Relaxed crystal structures

KGe3P3 (Pmc21), relaxed in r2SCAN:
{"group": "Pmc2_1", "cell": {"a": 3.652, "b": 9.19, "c": 10.728}, "sites": [["K", "2a", 0, 0.1213, -0.005], ["Ge", "2a", 0, 0.2327, 0.2952], ["Ge", "2a", 0, 0.4993, 0.8532], ["Ge", "2b", 0.5, 0.3407, 0.5845], ["P", "2a", 0, 0.2984, 0.7159], ["P", "2b", 0.5, 0.166, 0.4286], ["P", "2b", 0.5, 0.4336, 0.9843]]}
